Relaxed structures: Cmcm DyCl3(001) on Imma Zn2SnO4(100) [spinel (110)]

5 cells of DyCl3(001) on 2 of Zn2SnO4(100), with [1-10] along [010]; the film is strained by +1.0% and −4.0% in the plane and +1.6% along its normal. The learned potential PET-MAD placed the film on the substrate, for up to three pairs of terminations. DFT then relaxed up to 6 Å on each side of the interface, with the rest of the substrate held and the rest of the film rigid, and the same atoms of each slab alone.

The interface (75 Cl, 25 Dy, 128 O, 32 Sn and 64 Zn atoms), relaxed in r2SCAN+rVV10:
324
Lattice="6.236 0 0 0 17.3192 0 0 0 60.48" pbc="T T F"
O 4.678 8.449 7.033
O 4.678 17.108 7.033
O 1.559 8.485 7.076
O 1.559 17.144 7.076
Zn 4.679 6.546 7.237
Zn 4.679 15.205 7.237
Sn 0.044 0.073 8.311
Sn 3.076 0.074 8.309
Sn 0.044 8.733 8.311
Sn 3.076 8.733 8.309
O 0.079 2.069 8.543
O 3.04 2.07 8.542
O 3.232 6.504 8.455
O 6.124 6.5 8.456
O 0.079 10.729 8.543
O 3.04 10.73 8.542
O 3.232 15.164 8.455
O 6.124 15.16 8.456
Zn 1.561 5.753 8.824
Zn 1.561 14.412 8.824
Zn 4.679 2.835 8.902
Zn 4.679 11.495 8.902
O 1.56 8.603 9.83
O 4.678 8.624 9.787
O 1.56 17.263 9.83
O 4.678 17.283 9.787
Zn 1.561 2.143 9.896
Zn 1.561 10.802 9.896
O 1.56 4.321 10.114
O 4.676 4.372 10.114
Zn 4.676 6.604 10.059
O 1.56 12.981 10.114
O 4.676 13.031 10.114
Zn 4.676 15.263 10.059
Zn 4.676 1.171 11.426
Zn 4.676 9.83 11.426
O 0.1 2.283 11.488
O 3.015 2.283 11.489
Sn 3.12 4.318 11.507
Sn 6.234 4.318 11.506
O 3.209 6.367 11.49
O 6.143 6.367 11.489
Zn 1.559 7.493 11.461
O 0.1 10.943 11.488
O 3.015 10.943 11.489
Sn 3.12 12.978 11.507
Sn 6.234 12.977 11.506
O 3.209 15.027 11.49
O 6.143 15.026 11.489
Zn 1.559 16.152 11.461
O 1.559 4.324 12.889
O 4.677 4.335 12.889
O 1.559 12.984 12.889
O 4.677 12.995 12.889
Zn 1.559 2.165 12.986
Zn 4.677 6.495 12.986
Zn 1.559 10.825 12.986
Zn 4.677 15.154 12.986
O 1.559 0.006 13.083
O 1.559 8.665 13.083
O 4.677 8.654 13.083
O 4.677 17.314 13.083
Sn 0 0 14.482
Sn 3.118 0 14.482
O 0.106 2.038 14.482
O 3.013 2.038 14.482
Zn 4.677 3.108 14.482
Zn 1.559 5.552 14.482
O 3.224 6.622 14.482
O 6.13 6.622 14.482
Sn 0 8.66 14.482
Sn 3.118 8.66 14.482
O 0.106 10.698 14.482
O 3.013 10.698 14.482
Zn 4.677 11.768 14.482
Zn 1.559 14.211 14.482
O 3.224 15.281 14.482
O 6.13 15.281 14.482
O 1.559 0.006 15.881
O 1.559 8.665 15.881
O 4.677 8.654 15.881
O 4.677 17.314 15.881
Zn 1.559 2.165 15.978
Zn 4.677 6.495 15.978
Zn 1.559 10.825 15.978
Zn 4.677 15.154 15.978
O 1.559 4.324 16.075
O 4.677 4.335 16.075
O 1.559 12.984 16.075
O 4.677 12.995 16.075
Zn 4.677 1.222 17.474
O 0.106 2.292 17.474
O 3.013 2.292 17.474
Sn 0 4.33 17.474
Sn 3.118 4.33 17.474
O 3.224 6.368 17.474
O 6.13 6.368 17.474
Zn 1.559 7.438 17.474
Zn 4.677 9.882 17.474
O 0.106 10.951 17.474
O 3.013 10.951 17.474
Sn 0 12.989 17.474
Sn 3.118 12.989 17.474
O 3.224 15.027 17.474
O 6.13 15.027 17.474
Zn 1.559 16.097 17.474
O 1.559 4.324 18.873
O 4.677 4.335 18.873
O 1.559 12.984 18.873
O 4.677 12.995 18.873
Zn 1.559 2.165 18.97
Zn 4.677 6.495 18.97
Zn 1.559 10.825 18.97
Zn 4.677 15.154 18.97
O 1.559 0.006 19.067
O 1.559 8.665 19.067
O 4.677 8.654 19.067
O 4.677 17.314 19.067
Sn 0 0 20.466
Sn 3.118 0 20.466
O 0.106 2.038 20.466
O 3.013 2.038 20.466
Zn 4.677 3.108 20.466
Zn 1.559 5.552 20.466
O 3.224 6.622 20.466
O 6.13 6.622 20.466
Sn 0 8.66 20.466
Sn 3.118 8.66 20.466
O 0.106 10.698 20.466
O 3.013 10.698 20.466
Zn 4.677 11.768 20.466
Zn 1.559 14.211 20.466
O 3.224 15.281 20.466
O 6.13 15.281 20.466
O 1.559 0.006 21.865
O 1.559 8.665 21.865
O 4.677 8.654 21.865
O 4.677 17.314 21.865
Zn 1.559 2.165 21.962
Zn 4.677 6.495 21.962
Zn 1.559 10.825 21.962
Zn 4.677 15.154 21.962
O 1.559 4.324 22.059
O 4.677 4.335 22.059
O 1.559 12.984 22.059
O 4.677 12.995 22.059
Zn 4.677 1.222 23.458
O 0.106 2.292 23.458
O 3.013 2.292 23.458
Sn 0 4.33 23.458
Sn 3.118 4.33 23.458
O 3.224 6.368 23.458
O 6.13 6.368 23.458
Zn 1.559 7.438 23.458
Zn 4.677 9.882 23.458
O 0.106 10.951 23.458
O 3.013 10.951 23.458
Sn 0 12.989 23.458
Sn 3.118 12.989 23.458
O 3.224 15.027 23.458
O 6.13 15.027 23.458
Zn 1.559 16.097 23.458
O 1.559 4.324 24.858
O 4.677 4.335 24.858
O 1.559 12.984 24.858
O 4.677 12.995 24.858
Zn 1.559 2.165 24.955
Zn 4.677 6.495 24.955
Zn 1.559 10.825 24.955
Zn 4.677 15.154 24.955
O 1.559 0.006 25.052
O 1.559 8.665 25.052
O 4.677 8.654 25.052
O 4.677 17.314 25.052
Zn 4.679 3.142 26.446
Sn 3.119 8.634 26.431
Sn 6.232 8.666 26.423
O 0.092 10.688 26.381
O 3.045 10.668 26.424
O 6.128 15.273 26.437
Sn 0.005 17.284 26.444
Sn 3.114 0.006 26.452
O 0.077 2.022 26.47
O 3.012 2.054 26.455
Zn 1.526 5.524 26.465
O 3.213 6.599 26.459
O 6.119 6.627 26.475
Zn 4.687 11.794 26.452
Zn 1.577 14.208 26.489
O 3.239 15.306 26.466
O 4.682 8.639 27.835
O 1.554 8.675 27.811
Zn 1.613 10.913 27.829
O 1.551 0.045 27.851
O 4.68 0.03 27.859
Zn 1.49 2.237 27.902
O 1.634 12.945 28.007
O 1.444 4.302 28.091
O 4.705 4.26 28.118
Zn 4.679 6.546 28.08
O 4.658 12.91 28.084
Zn 4.648 15.159 28.079
Zn 1.503 7.177 29.022
Zn 4.696 1.486 29.116
Zn 4.745 10.042 29.215
O 0.172 10.928 29.215
O 6.176 14.95 29.319
Zn 1.567 15.934 29.319
O 2.969 2.267 29.408
Sn 3.07 4.358 29.352
O 3.139 6.364 29.377
Sn 0.036 12.984 29.425
O 3.19 14.957 29.423
O 6.119 6.377 29.471
O 3.038 10.811 29.465
Sn 3.15 12.968 29.53
O 0.077 2.357 29.628
Sn 6.133 4.409 29.723
Zn 1.635 1.905 30.807
Zn 1.565 10.672 30.76
O 1.563 12.666 30.754
O 1.623 4.305 30.893
O 4.432 4.321 30.909
O 4.738 12.694 30.861
Cl 1.202 17.1 31.353
Cl 6.004 9.654 31.756
Dy 2.973 4.879 32.525
Cl 4.781 6.821 32.665
Cl 3.069 2.159 32.8
Dy 5.087 12.047 32.845
Cl 2.851 10.481 32.989
Cl 0.735 13.936 33.014
Cl 1.716 7.012 33.719
Cl 0.377 3.917 33.758
Cl 5.401 0.404 34.15
Cl 3.852 13.955 34.233
Dy 3.829 8.301 34.598
Dy 1.33 1.809 34.848
Dy 6.013 15.282 34.935
Cl 5.576 10.244 35.009
Cl 1.942 16.706 35.834
Cl 3.18 2.976 36.127
Cl 4.512 6.416 36.126
Cl 0.667 13.369 36.333
Cl 2.763 9.056 37.106
Cl 0.114 2.051 37.252
Cl 1.468 5.535 37.337
Cl 3.954 12.38 37.331
Cl 5.041 16.015 37.334
Cl 3.141 1.043 38.861
Dy 1.994 3.394 38.86
Cl 4.388 4.506 38.861
Dy 3.241 6.858 38.86
Cl 5.635 7.97 38.861
Dy 4.488 10.322 38.86
Cl 0.647 11.434 38.861
Dy 5.735 13.786 38.86
Cl 1.894 14.898 38.861
Dy 0.746 17.25 38.86
Cl 0.161 2.071 40.433
Cl 1.409 5.534 40.433
Cl 2.656 8.998 40.433
Cl 3.903 12.462 40.433
Cl 5.15 15.926 40.433
Cl 3.087 3 41.589
Cl 4.334 6.463 41.589
Cl 5.581 9.927 41.589
Cl 0.592 13.391 41.589
Cl 1.839 16.855 41.589
Cl 5.096 0.566 43.162
Dy 1.257 1.677 43.161
Cl 0.108 4.029 43.162
Dy 2.504 5.141 43.161
Cl 1.355 7.493 43.162
Dy 3.751 8.605 43.161
Cl 2.602 10.957 43.162
Dy 4.999 12.069 43.161
Cl 3.849 14.421 43.162
Dy 0.01 15.533 43.161
Cl 3.089 3 44.731
Cl 4.337 6.463 44.731
Cl 5.584 9.927 44.731
Cl 0.595 13.391 44.731
Cl 1.842 16.855 44.731
Cl 0.16 2.073 45.888
Cl 1.407 5.536 45.888
Cl 2.654 9 45.888
Cl 3.901 12.464 45.888
Cl 5.148 15.928 45.888
Cl 3.141 1.043 47.458
Dy 1.994 3.394 47.457
Cl 4.388 4.506 47.458
Dy 3.241 6.858 47.457
Cl 5.635 7.97 47.458
Dy 4.488 10.322 47.457
Cl 0.647 11.434 47.458
Dy 5.735 13.786 47.457
Cl 1.894 14.898 47.458
Dy 0.746 17.25 47.457
Cl 0.172 2.086 49.048
Cl 1.419 5.55 49.048
Cl 2.666 9.014 49.048
Cl 3.913 12.477 49.048
Cl 5.16 15.941 49.048
Cl 3.126 2.984 50.18
Cl 4.373 6.448 50.18
Cl 5.62 9.912 50.18
Cl 0.631 13.376 50.18
Cl 1.878 16.839 50.18
Dy 1.314 1.667 51.741
Dy 2.562 5.131 51.741
Dy 3.809 8.595 51.741
Dy 5.056 12.059 51.741
Dy 0.067 15.523 51.741
Cl 5.112 0.575 51.892
Cl 0.123 4.039 51.892
Cl 1.37 7.502 51.892
Cl 2.617 10.966 51.892
Cl 3.864 14.43 51.892
Cl 2.847 3.085 53.434
Cl 4.094 6.548 53.434
Cl 5.341 10.012 53.434
Cl 0.352 13.476 53.434
Cl 1.599 16.94 53.434

The strained slab of Cmcm DyCl3(001) alone (75 Cl and 25 Dy atoms), relaxed in r2SCAN+rVV10:
100
Lattice="6.236 0 0 0 17.3192 0 0 0 33.6" pbc="T T F"
Cl 2.78 2.927 6.567
Cl 4.027 6.39 6.568
Cl 5.272 9.854 6.566
Cl 0.282 13.319 6.565
Cl 1.531 16.783 6.565
Cl 5.04 0.417 8.099
Cl 0.051 3.881 8.102
Cl 1.298 7.344 8.102
Cl 2.545 10.808 8.1
Cl 3.793 14.272 8.098
Dy 4.989 11.903 8.25
Dy 0 15.367 8.249
Dy 1.248 1.512 8.251
Dy 2.495 4.975 8.252
Dy 3.742 8.439 8.252
Cl 3.059 2.825 9.812
Cl 4.306 6.29 9.812
Cl 5.552 9.755 9.812
Cl 0.562 13.218 9.811
Cl 1.81 16.681 9.811
Cl 0.107 1.923 10.92
Cl 1.353 5.387 10.921
Cl 2.601 8.851 10.92
Cl 3.85 12.314 10.919
Cl 5.097 15.778 10.919
Cl 3.079 0.88 12.506
Dy 1.932 3.232 12.505
Cl 4.326 4.344 12.506
Dy 3.179 6.695 12.505
Cl 5.574 7.808 12.506
Dy 4.426 10.159 12.505
Cl 0.585 11.271 12.506
Dy 5.673 13.623 12.505
Cl 1.832 14.735 12.506
Dy 0.684 17.087 12.505
Cl 0.1 1.908 14.078
Cl 1.347 5.372 14.078
Cl 2.594 8.835 14.078
Cl 3.841 12.299 14.078
Cl 5.088 15.763 14.078
Cl 3.025 2.837 15.234
Cl 4.272 6.301 15.234
Cl 5.519 9.764 15.234
Cl 0.53 13.228 15.234
Cl 1.777 16.692 15.234
Cl 5.034 0.403 16.806
Dy 1.195 1.515 16.806
Cl 0.046 3.867 16.806
Dy 2.442 4.979 16.806
Cl 1.293 7.33 16.806
Dy 3.689 8.443 16.806
Cl 2.54 10.794 16.806
Dy 4.937 11.906 16.806
Cl 3.787 14.258 16.806
Dy 6.184 15.37 16.806
Cl 3.027 2.837 18.376
Cl 4.275 6.301 18.376
Cl 5.522 9.764 18.376
Cl 0.533 13.228 18.376
Cl 1.78 16.692 18.376
Cl 0.098 1.91 19.533
Cl 1.345 5.374 19.533
Cl 2.592 8.838 19.533
Cl 3.839 12.302 19.533
Cl 5.086 15.765 19.533
Cl 3.079 0.88 21.103
Dy 1.932 3.232 21.102
Cl 4.326 4.344 21.103
Dy 3.179 6.695 21.102
Cl 5.574 7.808 21.103
Dy 4.426 10.159 21.102
Cl 0.585 11.271 21.103
Dy 5.673 13.623 21.102
Cl 1.832 14.735 21.103
Dy 0.684 17.087 21.102
Cl 0.11 1.923 22.692
Cl 1.357 5.387 22.692
Cl 2.604 8.851 22.692
Cl 3.851 12.315 22.692
Cl 5.099 15.779 22.692
Cl 3.064 2.821 23.824
Cl 4.311 6.285 23.824
Cl 5.558 9.749 23.824
Cl 0.569 13.213 23.824
Cl 1.816 16.677 23.824
Dy 1.252 1.505 25.386
Dy 2.5 4.969 25.386
Dy 3.747 8.432 25.386
Dy 4.994 11.896 25.386
Dy 0.005 15.36 25.386
Cl 5.05 0.412 25.536
Cl 0.061 3.876 25.536
Cl 1.308 7.34 25.536
Cl 2.555 10.804 25.536
Cl 3.802 14.267 25.536
Cl 2.785 2.922 27.079
Cl 4.032 6.386 27.079
Cl 5.279 9.85 27.079
Cl 0.29 13.313 27.079
Cl 1.538 16.777 27.079

The interface (75 Cl, 25 Dy, 128 O, 32 Sn and 64 Zn atoms), relaxed in r2SCAN+rVV10:
324
Lattice="6.236 0 0 0 17.3192 0 0 0 60.48" pbc="T T F"
O 6.038 6.796 7.146
O 6.038 15.455 7.146
O 0.669 1.798 7.339
O 0.669 10.458 7.339
Sn 0.138 8.655 7.779
Sn 0.138 17.315 7.779
Zn 0.736 5.498 7.935
Zn 0.736 14.158 7.935
O 4.754 8.602 8.938
O 4.754 17.262 8.938
Zn 1.648 1.905 9.021
O 1.656 8.512 9.041
Zn 1.648 10.564 9.021
O 1.656 17.172 9.041
O 1.516 4.312 9.063
O 4.718 4.628 9.13
O 1.516 12.971 9.063
O 4.718 13.288 9.13
Zn 4.628 6.718 9.23
Zn 4.628 15.377 9.23
Zn 4.685 1.179 10.44
O 3.034 2.311 10.373
Sn 3.134 4.346 10.426
Zn 4.685 9.839 10.44
O 3.034 10.971 10.373
Sn 3.134 13.005 10.426
O 0.119 2.265 10.493
Sn 6.201 4.283 10.544
O 0.119 10.924 10.493
Sn 6.201 12.943 10.544
O 6.176 6.345 10.576
O 3.19 6.373 10.576
Zn 1.556 7.447 10.603
O 3.19 15.032 10.576
O 6.176 15.005 10.576
Zn 1.556 16.106 10.603
O 1.583 4.298 11.875
O 4.642 4.304 11.918
O 1.583 12.958 11.875
O 4.642 12.963 11.918
Zn 1.571 2.182 12.007
Zn 1.571 10.842 12.007
O 1.563 0.047 12.14
Zn 4.68 6.451 12.054
O 4.673 8.648 12.11
O 1.563 8.707 12.14
Zn 4.68 15.111 12.054
O 4.673 17.307 12.11
Sn 0 0 13.508
Sn 3.118 0 13.508
O 0.106 2.038 13.508
O 3.013 2.038 13.508
Zn 4.677 3.108 13.508
Zn 1.559 5.552 13.508
O 3.224 6.622 13.508
O 6.13 6.622 13.508
Sn 0 8.66 13.508
Sn 3.118 8.66 13.508
O 0.106 10.698 13.508
O 3.013 10.698 13.508
Zn 4.677 11.768 13.508
Zn 1.559 14.211 13.508
O 3.224 15.281 13.508
O 6.13 15.281 13.508
O 1.559 0.006 14.907
O 1.559 8.665 14.907
O 4.677 8.654 14.907
O 4.677 17.314 14.907
Zn 1.559 2.165 15.004
Zn 4.677 6.495 15.004
Zn 1.559 10.825 15.004
Zn 4.677 15.154 15.004
O 1.559 4.324 15.101
O 4.677 4.335 15.101
O 1.559 12.984 15.101
O 4.677 12.995 15.101
Zn 4.677 1.222 16.5
O 0.106 2.292 16.5
O 3.013 2.292 16.5
Sn 0 4.33 16.5
Sn 3.118 4.33 16.5
O 3.224 6.368 16.5
O 6.13 6.368 16.5
Zn 1.559 7.438 16.5
Zn 4.677 9.882 16.5
O 0.106 10.951 16.5
O 3.013 10.951 16.5
Sn 0 12.989 16.5
Sn 3.118 12.989 16.5
O 3.224 15.027 16.5
O 6.13 15.027 16.5
Zn 1.559 16.097 16.5
O 1.559 4.324 17.899
O 4.677 4.335 17.899
O 1.559 12.984 17.899
O 4.677 12.995 17.899
Zn 1.559 2.165 17.996
Zn 4.677 6.495 17.996
Zn 1.559 10.825 17.996
Zn 4.677 15.154 17.996
O 1.559 0.006 18.093
O 1.559 8.665 18.093
O 4.677 8.654 18.093
O 4.677 17.314 18.093
Sn 0 0 19.492
Sn 3.118 0 19.492
O 0.106 2.038 19.492
O 3.013 2.038 19.492
Zn 4.677 3.108 19.492
Zn 1.559 5.552 19.492
O 3.224 6.622 19.492
O 6.13 6.622 19.492
Sn 0 8.66 19.492
Sn 3.118 8.66 19.492
O 0.106 10.698 19.492
O 3.013 10.698 19.492
Zn 4.677 11.768 19.492
Zn 1.559 14.211 19.492
O 3.224 15.281 19.492
O 6.13 15.281 19.492
O 1.559 0.006 20.891
O 1.559 8.665 20.891
O 4.677 8.654 20.891
O 4.677 17.314 20.891
Zn 1.559 2.165 20.988
Zn 4.677 6.495 20.988
Zn 1.559 10.825 20.988
Zn 4.677 15.154 20.988
O 1.559 4.324 21.085
O 4.677 4.335 21.085
O 1.559 12.984 21.085
O 4.677 12.995 21.085
Zn 4.677 1.222 22.484
O 0.106 2.292 22.484
O 3.013 2.292 22.484
Sn 0 4.33 22.484
Sn 3.118 4.33 22.484
O 3.224 6.368 22.484
O 6.13 6.368 22.484
Zn 1.559 7.438 22.484
Zn 4.677 9.882 22.484
O 0.106 10.951 22.484
O 3.013 10.951 22.484
Sn 0 12.989 22.484
Sn 3.118 12.989 22.484
O 3.224 15.027 22.484
O 6.13 15.027 22.484
Zn 1.559 16.097 22.484
O 1.559 4.324 23.883
O 4.677 4.335 23.883
O 1.559 12.984 23.883
O 4.677 12.995 23.883
Zn 1.559 2.165 23.98
Zn 4.677 6.495 23.98
Zn 1.559 10.825 23.98
Zn 4.677 15.154 23.98
O 1.559 0.006 24.077
O 1.559 8.665 24.077
O 4.677 8.654 24.077
O 4.677 17.314 24.077
Sn 0 0 25.476
Sn 3.118 0 25.476
O 0.106 2.038 25.476
O 3.013 2.038 25.476
Zn 4.677 3.108 25.476
Zn 1.559 5.552 25.476
O 3.224 6.622 25.476
O 6.13 6.622 25.476
Sn 0 8.66 25.476
Sn 3.118 8.66 25.476
O 0.106 10.698 25.476
O 3.013 10.698 25.476
Zn 4.677 11.768 25.476
Zn 1.559 14.211 25.476
O 3.224 15.281 25.476
O 6.13 15.281 25.476
O 1.559 0.024 26.839
O 4.678 8.6 26.836
O 1.557 8.678 26.883
Zn 1.582 10.883 26.91
Zn 4.667 15.111 26.922
O 4.677 17.274 26.865
Zn 1.548 2.212 26.959
Zn 4.69 6.463 26.999
O 1.583 13.003 27.044
O 1.514 4.353 27.098
O 4.678 4.377 27.132
O 4.689 13.001 27.099
Zn 4.694 9.893 28.315
O 3.019 2.281 28.443
O 0.073 10.976 28.374
O 3.088 10.978 28.414
O 6.156 15.014 28.447
Zn 1.564 16.092 28.387
Zn 4.621 1.127 28.508
O 0.003 2.255 28.474
Sn 3.069 4.357 28.501
Sn 0.039 13.002 28.465
Sn 3.122 13.002 28.506
O 3.223 15.019 28.459
Sn 6.215 4.304 28.596
O 3.258 6.405 28.594
O 6.178 6.365 28.649
Zn 1.597 7.521 28.593
Zn 1.486 10.69 29.715
Zn 1.444 1.93 29.81
O 1.569 12.738 29.792
Zn 4.76 15.353 29.795
O 1.559 4.093 29.867
O 4.599 4.298 29.939
O 4.937 8.828 29.876
O 4.724 13.182 29.943
O 1.357 17.26 29.878
Zn 4.78 6.798 29.983
O 1.881 8.868 30.034
O 4.457 17.214 30.059
Zn 3.806 3.078 31.186
Sn 3.494 9.009 31.185
Sn 2.822 17.108 31.169
O 2.551 1.724 31.527
Zn 4.692 12.241 31.61
O 2.858 15.211 31.707
O 4.148 7.255 31.882
O 3.551 10.796 32.071
Cl 0.681 12.097 32.452
Cl 6.087 15.98 32.469
Cl 5.553 1.972 32.552
Cl 3.515 4.609 32.949
Cl 1.795 8.645 33.057
Dy 1.819 14.431 33.354
Cl 4.104 13.154 33.855
Cl 0.238 6.067 34.027
Dy 3.966 7.111 34.032
Cl 2.888 16.841 34.137
Cl 5.218 9.422 34.221
Dy 2.925 10.712 34.345
Dy 0.411 0.352 34.516
Cl 1.627 2.676 34.567
Dy 5.472 3.78 34.603
Cl 1.25 12.197 35.662
Cl 0.082 15.385 35.667
Cl 4.798 1.592 35.964
Cl 3.663 5.15 35.996
Cl 2.489 8.546 35.987
Cl 4.142 11.176 37.001
Cl 1.62 0.719 37.063
Cl 0.421 4.221 37.081
Cl 5.435 7.644 37.116
Cl 2.934 14.637 37.128
Dy 6.103 2.065 38.656
Cl 3.708 3.177 38.657
Dy 4.855 5.529 38.656
Cl 2.461 6.641 38.657
Dy 3.608 8.992 38.656
Cl 1.214 10.105 38.657
Dy 2.361 12.456 38.656
Cl 6.202 13.569 38.657
Dy 1.114 15.92 38.656
Cl 4.955 17.032 38.657
Cl 1.699 0.741 40.228
Cl 0.452 4.205 40.228
Cl 5.44 7.669 40.228
Cl 4.193 11.133 40.228
Cl 2.946 14.597 40.228
Cl 5.01 1.67 41.385
Cl 3.763 5.134 41.385
Cl 2.515 8.598 41.385
Cl 1.268 12.062 41.385
Cl 0.021 15.525 41.385
Dy 0.603 0.348 42.957
Cl 1.753 2.7 42.957
Dy 5.592 3.812 42.957
Cl 0.505 6.164 42.957
Dy 4.345 7.276 42.957
Cl 5.494 9.628 42.957
Dy 3.098 10.74 42.957
Cl 4.247 13.091 42.957
Dy 1.85 14.204 42.957
Cl 3 16.555 42.957
Cl 5.007 1.67 44.527
Cl 3.76 5.134 44.527
Cl 2.512 8.598 44.527
Cl 1.265 12.062 44.527
Cl 0.018 15.525 44.527
Cl 1.701 0.743 45.683
Cl 0.454 4.207 45.683
Cl 5.442 7.671 45.683
Cl 4.195 11.135 45.683
Cl 2.948 14.599 45.683
Dy 6.103 2.065 47.253
Cl 3.708 3.177 47.254
Dy 4.855 5.529 47.253
Cl 2.461 6.641 47.254
Dy 3.608 8.992 47.253
Cl 1.214 10.105 47.254
Dy 2.361 12.456 47.253
Cl 6.202 13.569 47.254
Dy 1.114 15.92 47.253
Cl 4.955 17.032 47.254
Cl 1.688 0.757 48.843
Cl 0.441 4.22 48.843
Cl 5.43 7.684 48.843
Cl 4.183 11.148 48.843
Cl 2.936 14.612 48.843
Cl 4.971 1.655 49.975
Cl 3.724 5.119 49.975
Cl 2.476 8.582 49.975
Cl 1.229 12.046 49.975
Cl 6.218 15.51 49.975
Dy 0.546 0.338 51.536
Dy 5.535 3.802 51.536
Dy 4.287 7.266 51.536
Dy 3.04 10.73 51.536
Dy 1.793 14.193 51.536
Cl 1.738 2.709 51.687
Cl 0.49 6.173 51.687
Cl 5.479 9.637 51.687
Cl 4.232 13.101 51.687
Cl 2.985 16.564 51.687
Cl 5.249 1.755 53.23
Cl 4.002 5.219 53.23
Cl 2.755 8.683 53.23
Cl 1.508 12.147 53.23
Cl 0.261 15.611 53.23
